Relaxed structures: amorphous In66Sn20Ga14 oxide

A learned potential made each cell by melting and quenching, and DFT then relaxed it at 0 K.

A cell of the glass, with its volume free (Ga5In25O61Sn8), relaxed in r2SCAN+rVV10:
99
Lattice="10.8139 0 0 0 10.8139 0 0 0 10.8139" pbc="T T T"
O 9.21 8.431 0.054
In 5.926 1.241 0.167
O 10.08 3.557 0.219
O 4.344 9.925 0.154
Sn 2.831 0.348 0.427
O 5.632 7.736 0.529
Sn 0.519 8.163 0.684
O 9.992 0.851 0.873
In 3.324 3.395 0.863
O 2.491 7.45 0.891
O 1.593 1.831 0.979
In 6.398 5.782 1.052
Ga 0.555 4.716 1.261
O 10.462 6.347 1.306
In 7.386 8.874 1.485
O 4.314 1.645 1.662
O 7.078 1.891 1.697
Sn 4.024 8.48 1.67
In 8.989 2.629 1.836
O 4.906 4.529 1.877
O 7.716 4.408 2.192
O 0.005 9.219 2.252
O 2.786 10.181 2.264
O 2.209 4.748 2.408
O 7.406 7.067 2.531
In 0.558 0.473 2.557
O 5.456 9.481 2.789
O 10.468 4.026 2.874
In 6.095 3.193 3.073
In 9.084 5.797 3.051
O 4.376 7.04 3.095
O 8.255 9.721 3.237
Ga 3.802 5.292 3.29
In 4.359 0.492 3.367
O 9.152 1.56 3.725
O 1.449 1.835 3.811
O 3.86 3.321 3.98
Sn 9.991 9.019 4.109
O 6.071 1.428 4.19
In 1.601 3.821 4.181
In 5.793 8.021 4.339
O 10.141 7.103 4.364
O 0.618 10.26 4.502
Sn 7.661 0.33 4.606
O 5.95 4.452 4.816
O 8.76 4.872 5.032
O 3.062 5.439 5.105
O 3.67 0.3 5.222
In 9.582 2.994 5.198
In 1.689 0.814 5.628
O 7.136 7.12 5.566
O 6.293 9.835 5.618
O 9.012 9.858 5.709
O 0.401 4.441 5.771
O 4.193 8.199 5.846
Sn 4.313 3.804 5.915
Ga 7.189 5.308 5.859
O 8.064 1.653 6.219
In 10.448 6.303 6.324
Ga 4.358 9.942 6.436
O 0.041 1.898 6.459
O 2.572 2.804 6.489
Sn 3.112 6.749 6.743
O 1.285 7.633 6.673
O 4.826 5.531 7.04
In 7.67 8.639 6.975
O 5.021 2.478 7.224
In 9.655 0.465 7.285
O 2.446 10.539 7.369
O 7.316 4.575 7.57
O 9.158 7.303 7.557
In 6.605 1.283 7.736
In 1.002 3.718 7.737
O 2.32 5.337 7.986
In 3.325 1.532 8.13
O 5.014 10.595 8.079
O 7.816 10.41 8.165
O 10.091 4.808 8.406
O 6.462 7.609 8.44
In 1.43 8.977 8.416
O 10.403 9.856 8.528
O 3.419 7.873 8.634
Sn 6.045 5.649 8.668
O 1.432 2.128 9.016
O 9.512 1.658 9.151
In 8.569 3.605 9.26
In 5.277 8.927 9.441
O 6.835 2.416 9.493
In 9.452 6.672 9.502
O 0.697 7.278 9.676
In 2.719 6.205 9.875
O 3.939 1.729 10.096
O 4.759 5.334 10.129
O 7.667 5.511 10.1
In 9.024 10.439 10.051
Ga 0.184 1.982 10.391
O 1.441 9.867 10.526
O 1.852 4.494 10.705
O 7.015 10.247 10.768

A cell of the glass, with its volume free (Ga6In26O62Sn7), relaxed in r2SCAN+rVV10:
101
Lattice="10.8608 0 0 0 10.8608 0 0 0 10.8608" pbc="T T T"
O 4.65 2.644 0.04
O 9.219 0.784 0.052
Sn 2.16 6.221 0.078
In 2.266 9.599 0.135
In 10.672 2.352 0.155
Ga 7.417 1.245 0.258
O 8.383 6.178 0.442
O 7.523 3.112 0.703
Ga 3.095 2.038 0.859
In 5.07 4.537 0.904
O 0.364 6.369 0.889
O 0.225 9.123 0.856
In 6.867 7.928 1.155
O 3.151 0.192 1.259
O 3.028 4.935 1.346
O 2.728 7.745 1.307
O 10.768 3.658 1.755
In 9.551 5.242 1.947
O 5.705 6.381 1.894
In 9.642 10.461 1.933
O 7.328 0.636 2.038
O 0.322 1.018 1.972
O 8.506 8.668 2.149
O 5.569 9.119 2.373
O 2.576 2.484 2.601
In 0.856 7.932 2.612
In 7.327 2.657 2.779
O 5.419 3.634 2.852
In 4.124 7.785 2.915
In 2.366 0.36 3.238
Ga 0.106 2.471 3.221
O 8.011 4.684 3.305
In 2.754 4.5 3.423
O 10.04 6.601 3.382
O 2.452 9.104 3.523
O 10.636 9.447 3.61
In 5.908 10.696 3.568
O 9.199 2.326 3.742
In 6.118 5.485 3.852
O 4.116 6.007 4.058
O 1.651 6.588 4.151
In 8.844 8.308 4.257
O 0.794 3.952 4.392
O 4.107 0.637 4.511
O 0.892 1.255 4.634
O 6.694 1.602 4.573
Ga 0.075 5.907 4.946
O 7.129 7.142 4.857
O 8.866 10.382 5.127
In 8.555 3.735 5.164
O 4.289 8.406 5.2
Ga 2.553 7.768 5.347
In 4.973 2.536 5.438
O 3.226 3.644 5.367
O 6.336 9.922 5.517
O 6.457 4.174 5.612
In 0.084 10.279 5.551
Ga 1.654 2.635 5.728
O 10.23 7.545 5.748
Sn 7.582 0.619 6.207
O 9.873 4.978 6.221
Sn 5.945 8.018 6.245
O 2.027 9.367 6.273
In 3.959 10.51 6.494
O 8.734 2.295 6.638
O 2.393 1.172 6.751
O 2.067 6.693 6.839
O 5.604 1.177 7.025
O 5.036 6.359 7.237
O 1.265 3.481 7.405
In 2.911 4.877 7.38
In 9.189 6.941 7.417
O 10.413 9.55 7.43
In 6.206 4.652 7.652
O 7.411 8.019 7.658
O 4.439 3.464 7.763
O 5.022 9.126 7.833
In 9.997 3.502 7.88
In 1.23 8.391 8.02
O 7.928 10.837 8.052
O 8.174 5.247 8.186
Sn 1.832 1.337 8.661
O 10.682 1.651 8.713
O 6.924 3.014 8.93
O 10.652 7.086 8.905
O 3.671 0.64 9.024
Sn 5.198 1.926 8.991
Sn 6.765 9.511 9.002
In 4.573 7.134 9.14
In 9.788 10.62 9.067
O 3.195 5.443 9.446
O 1.186 10.352 9.363
O 2.607 7.979 9.621
O 9.748 3.932 9.917
O 6.226 0.407 10.03
O 5.939 5.365 9.987
Sn 7.828 4.538 10.088
O 8.485 9.127 10.106
O 5.784 8.327 10.303
O 1.814 2.389 10.407
In 9.858 7.677 10.721

A cell of the glass, with its volume free (Ga5In25O61Sn8), relaxed in r2SCAN+rVV10:
99
Lattice="10.8673 0 0 0 10.8673 0 0 0 10.8673" pbc="T T T"
O 9.521 0.329 0.043
Sn 0.856 4.907 0.027
In 5.886 0.266 0.24
O 1.401 1.076 0.236
In 3.559 8.463 0.293
O 7.042 2.163 0.507
O 2.307 3.58 0.489
O 4.3 1.836 0.93
O 10.454 3.5 0.999
O 10.677 6.221 0.994
O 0.331 9.569 1.374
O 4.944 9.688 1.367
O 7.759 5.543 1.52
O 4.915 4.781 1.85
O 8.088 8.627 1.769
O 2.641 7.538 1.889
In 1.076 2.233 2.018
In 9.311 10.472 2.035
O 7.209 0.183 2.23
In 0.6 7.755 2.31
Ga 6.867 2.026 2.454
In 3.895 3.166 2.515
In 9.501 4.914 2.467
Sn 6.368 9.23 2.803
O 5.476 7.464 3.047
O 10.368 1.317 3.076
O 8.145 3.149 3.099
In 6.334 5.615 3.146
O 2.048 3.795 3.151
O 2.38 0.954 3.307
O 10.094 6.75 3.388
O 5.382 2.15 3.553
In 3.573 8.135 3.628
O 9.977 9.634 3.814
O 1.58 8.734 4.088
O 4.791 9.812 4.152
In 0.901 10.746 4.242
O 10.377 4.068 4.266
O 8.013 5.638 4.515
Sn 9.325 2.364 4.607
O 7.293 8.941 4.619
In 4.051 0.882 4.662
O 7.918 0.879 4.862
O 5.307 5.064 4.989
In 1.573 4.101 5.146
Sn 9.761 6.384 5.267
Sn 8.876 9.911 5.432
O 0.835 6.123 5.739
O 3.608 7.669 5.679
O 10.333 0.648 5.777
O 3.122 2.398 5.754
In 1.481 8.256 6.134
In 5.769 9.08 6.076
In 7.063 4.884 6.234
O 8.383 3.139 6.309
Ga 4.484 6.153 6.298
O 9.885 8.24 6.259
O 5.12 0.368 6.437
O 1.961 10.453 6.359
O 0.465 2.992 6.532
O 2.975 4.836 6.588
In 6.945 1.429 6.688
O 6.327 6.909 6.761
O 9.081 5.736 7.121
O 7.753 10.115 7.081
Ga 3.884 3.275 7.172
O 5.798 3.257 7.214
Sn 0.664 1.153 7.392
In 9.85 3.862 7.833
O 4.907 9.001 7.962
In 3.621 10.56 7.988
O 1.158 7.739 8.092
In 2.213 5.972 8.25
O 4.262 6.183 8.191
O 2.38 1.336 8.399
In 9.999 7.23 8.403
O 10.753 10.46 8.446
O 7.616 1.542 8.722
In 5.871 7.37 8.811
O 10.454 2.174 8.869
In 8.634 10.551 8.934
O 0.307 5.202 8.959
O 3.803 3.477 9.092
O 4.783 0.935 9.428
In 6.032 2.797 9.374
O 8.651 4.131 9.639
O 7.879 6.93 9.651
O 6.045 4.764 9.911
O 9.79 8.671 9.933
O 2.496 9.679 9.876
O 7.088 9.661 10.067
Sn 3.033 1.945 10.242
O 2.419 6.129 10.381
Sn 0.567 10.207 10.359
In 9.132 2.346 10.552
Ga 7.643 5.309 10.594
O 5.134 7.239 10.739
In 4.263 5.292 10.805
Ga 8.151 8.338 10.854

A cell of the glass, with its volume free (Ga5In25O61Sn8), relaxed in r2SCAN+rVV10:
99
Lattice="10.9533 0 0 0 10.9533 0 0 0 10.9533" pbc="T T T"
In 7.267 1.835 0.002
Sn 4.635 10.006 0.005
O 8.782 9.769 0.073
O 5.671 8.184 0.181
In 7.744 5.268 0.343
Sn 10.161 8.207 0.319
In 0.077 3.068 0.446
O 1.152 7.357 0.642
O 6.221 0.025 0.754
O 5.729 3.097 0.811
O 3.69 6.314 1.106
O 0.281 9.767 1.211
O 1.02 4.648 1.309
Sn 9.713 0.14 1.388
O 9.227 4.188 1.722
O 7.084 6.487 1.904
Sn 5.248 7.345 1.916
O 3.887 9.046 1.876
O 8.084 1.503 1.985
O 3.379 3.579 1.999
O 10.942 1.593 2.122
Ga 2.564 5.22 2.177
O 9.775 7.513 2.234
In 1.841 8.614 2.177
In 10.631 5.631 2.504
Sn 5.097 2.912 2.707
O 8.696 9.953 2.842
In 6.761 10.842 2.792
Ga 8.44 3.064 2.942
O 4.887 0.986 2.978
O 6.3 8.738 3.164
O 1.64 6.3 3.336
O 6.779 3.745 3.447
Sn 8.214 7.893 3.417
O 4.587 6.393 3.698
In 0.434 1.759 4.093
O 1.481 8.752 4.179
O 9.283 2.655 4.525
O 9.965 5.958 4.461
O 4.504 3.298 4.695
O 0.925 3.663 4.675
O 7.152 6.616 4.676
In 5.029 8.137 4.747
O 6.769 0.46 4.869
O 2.477 1.246 4.904
In 5.853 4.971 4.931
In 4.691 0.91 5.068
In 0.736 7.024 5.21
O 10.845 0.144 5.251
O 8.804 8.485 5.297
O 4.007 9.829 5.273
In 1.871 10.24 5.554
In 2.645 3.259 5.757
In 10.151 4.334 5.815
In 8.211 1.423 6.007
Ga 9.892 9.737 6.062
In 7.653 7.203 6.639
O 5.782 8.201 6.605
O 0.395 8.685 6.6
O 6.727 2.689 6.807
O 0.592 5.574 6.794
O 3.366 4.801 6.999
O 6.211 5.354 6.965
O 4.51 0.863 7.2
O 9.398 2.822 7.186
O 8.862 10.731 7.231
O 8.913 5.615 7.312
O 1.651 2.556 7.527
In 4.586 9.628 7.458
O 2.59 10.068 7.562
Ga 5.768 1.78 8.14
In 7.718 4.071 8.089
In 1.696 4.54 8.393
Sn 4.764 5.177 8.412
O 7.733 7.986 8.589
In 1.133 9.078 8.646
In 10.514 1.965 8.687
O 0.552 0.187 8.811
In 2.476 1.011 8.764
In 10.274 6.272 8.791
O 4.314 7.163 8.79
O 1.45 6.822 8.884
O 7.191 1.03 9.044
O 4.998 3.22 8.991
In 8.029 10.011 9.063
O 5.724 9.642 9.156
O 10.264 8.421 9.251
O 10.809 4.107 9.354
Ga 6.089 7.647 9.405
O 6.369 5.756 9.655
O 3.218 4.949 9.857
O 4.043 0.838 10.143
O 8.008 3.615 10.063
O 2.907 9.06 10.19
O 1.832 2.431 10.325
Sn 2.815 7.008 10.329
O 9.676 1.521 10.698
O 9.415 6.389 10.716
In 3.78 2.994 10.814

A cell of the glass, with its volume free (Ga6In26O62Sn7), relaxed in r2SCAN+rVV10:
101
Lattice="10.8822 0 0 0 10.8822 0 0 0 10.8822" pbc="T T T"
In 2.939 0.582 0.141
In 3.881 4.409 0.125
O 10.335 6.395 0.088
In 6.616 7.77 0.127
O 8.984 0.997 0.418
O 0.058 9.055 0.386
Sn 7.448 3.994 0.644
In 0.582 4.768 0.811
In 3.072 7.687 0.783
O 2.452 5.703 1.066
O 2.918 9.671 1.139
O 5.037 7.096 1.318
In 7.117 0.583 1.388
In 10.729 1.826 1.429
O 9.613 3.701 1.41
O 8.183 8.348 1.555
O 6.827 2.507 1.864
In 10.295 7.675 1.889
O 1.487 3.124 1.975
O 3.517 1.059 2.123
O 4.42 4.116 2.183
O 7.439 5.172 2.259
O 5.884 10.027 2.294
O 1.5 7.904 2.58
O 0.26 0.223 2.654
O 10.779 5.746 2.789
In 5.434 5.892 2.96
In 1.915 9.933 2.971
Sn 3.2 2.791 3.129
Ga 9.188 4.705 3.083
O 8.23 0.081 3.186
Ga 4.787 0.177 3.35
Sn 7.454 9.102 3.403
In 1.826 6.147 3.715
O 9.525 8.606 3.84
In 6.762 2.914 3.993
O 8.837 3.164 4.023
O 4.977 1.876 4.073
O 6.453 7.5 4.119
O 3.813 6.656 4.289
O 3.602 9.946 4.273
In 9.978 0.025 4.352
O 2.529 4.262 4.527
O 2.318 1.69 4.646
O 8.806 5.777 4.592
O 5.88 4.735 4.742
O 6.198 10.029 4.935
Ga 9.835 7.194 5.073
In 4.743 8.342 5.253
O 1.064 10.054 5.302
O 0.76 7.087 5.373
Ga 1.239 2.939 5.523
O 10.632 1.66 5.559
In 7.151 6.123 5.828
O 7.377 2.155 5.917
O 0.032 4.353 5.876
In 4.066 4.964 5.956
In 2.944 0.241 6.082
In 9.171 3.257 6.151
O 8.861 10.531 6.216
O 8.551 7.647 6.333
Ga 1.389 8.516 6.347
Sn 6.738 0.384 6.482
O 5.338 6.835 6.804
O 3.209 8.817 6.823
O 4.764 0.715 6.898
O 2.749 6.174 7.114
O 2.09 3.269 7.213
In 10.775 0.312 7.258
O 5.028 3.765 7.372
O 7.927 4.937 7.45
In 1.058 5.114 7.575
O 6.733 9.564 7.639
O 0.115 9.014 7.651
Sn 8.712 9.033 7.685
O 1.849 0.673 7.89
O 10.273 2.281 8.098
O 10.567 6.473 8.129
Sn 3.897 7.349 8.337
O 6.808 1.175 8.504
In 4.799 2.089 8.576
In 6.178 4.861 8.703
O 9.354 10.636 8.836
Sn 1.372 2.411 8.964
Ga 5.863 10.144 9.214
In 8.648 1.728 9.293
In 9.079 5.707 9.291
O 8.69 8.035 9.424
O 4.419 5.752 9.462
O 5.175 8.402 9.518
O 0.846 4.243 9.613
O 2.406 7.788 9.635
In 0.359 7.872 9.551
O 4.535 0.37 9.765
O 8.498 3.695 9.849
O 3.191 2.654 9.944
O 5.784 3.511 10.344
O 7.234 5.864 10.358
O 0.951 1.221 10.577
O 7.015 10.009 10.685
In 9.126 9.787 10.778

A cell of the glass, with its volume free (Ga5In25O61Sn8), relaxed in r2SCAN+rVV10:
99
Lattice="10.8266 0 0 0 10.8266 0 0 0 10.8266" pbc="T T T"
O 1.536 4.483 0.212
O 3.38 7.809 0.257
O 0.73 7.142 0.432
O 1.766 10.519 0.54
Sn 7.869 6.037 0.585
In 7.724 9.258 0.743
In 3.533 1.014 0.826
O 4.207 5.395 0.78
O 4.697 2.858 0.927
O 6.446 7.567 0.863
Sn 9.159 2.718 0.983
O 4.156 9.936 1.664
In 2.984 3.964 1.772
In 0.301 5.595 1.762
O 6.821 4.938 1.918
Ga 2.975 8.502 1.88
O 9.959 1.037 2.014
In 0.32 10.058 1.991
O 6.884 10.703 2.043
O 9.213 6.341 2.117
O 2.343 2.038 2.318
O 9.189 9.302 2.276
In 5.301 6.439 2.354
O 10.269 3.72 2.466
O 7.93 2.412 2.613
In 5.967 3.091 2.605
Ga 8.41 0.435 2.888
O 1.465 8.561 2.918
O 1.943 5.234 2.991
O 3.926 7.784 3.398
In 5.295 10.276 3.378
In 0.544 2.077 3.466
O 6.524 7.913 3.519
O 4.93 1.587 3.593
O 4.747 4.669 3.583
In 8.546 7.577 3.582
O 0.474 0.019 4.058
In 8.797 3.851 4.147
O 3.26 10.524 4.363
O 8.523 0.044 4.643
O 7.817 5.601 4.746
Sn 2.449 8.672 4.784
Sn 3.436 1.675 4.925
O 1.881 2.981 4.9
In 3.035 5.025 4.878
O 10.018 2.482 5.088
O 7.13 2.747 5.105
O 9.707 8.052 5.158
O 1.997 6.726 5.308
In 5.636 7.901 5.366
O 5.909 10.15 5.37
Sn 10.169 9.991 5.484
In 6.063 4.407 5.572
O 4.21 3.424 5.934
O 10.202 5.34 5.979
O 4.915 6.022 6.131
In 7.315 0.891 6.16
O 3.848 8.476 6.239
O 1.045 9.154 6.224
Ga 8.566 6.175 6.509
In 0.233 3.432 6.566
In 0.492 7.048 6.643
O 7.189 7.509 6.723
O 3.408 1.12 6.851
O 8.982 10.323 7.106
In 4.397 10.182 7.181
O 7.371 4.903 7.395
O 6.242 0.023 7.841
O 1.829 3.897 7.791
O 9.509 7.369 7.866
O 0.566 1.165 8.031
O 7.952 1.914 8.038
In 3.653 2.921 7.985
In 5.678 6.246 8.135
In 7.677 8.96 8.167
O 9.977 3.816 8.354
O 1.283 6.893 8.607
O 5.776 8.198 8.839
In 9.523 0.656 8.852
O 3.192 9.748 8.861
O 5.497 2.839 8.986
Sn 8.076 3.752 8.96
O 4.085 5.092 8.988
Sn 1.637 0.021 9.325
Ga 6.481 1.171 9.406
In 0.845 3.187 9.53
O 10.764 9.684 9.476
Sn 10.563 7.694 9.622
O 2.611 1.839 9.784
O 7.916 10.389 9.818
O 6.718 5.179 9.885
In 2.57 6.16 10.118
In 4.694 9.164 10.315
O 5.197 0.325 10.441
O 10.336 1.877 10.431
Ga 5.136 4.173 10.384
O 8.682 7.645 10.373
O 7.557 2.439 10.54
O 9.157 4.555 10.796
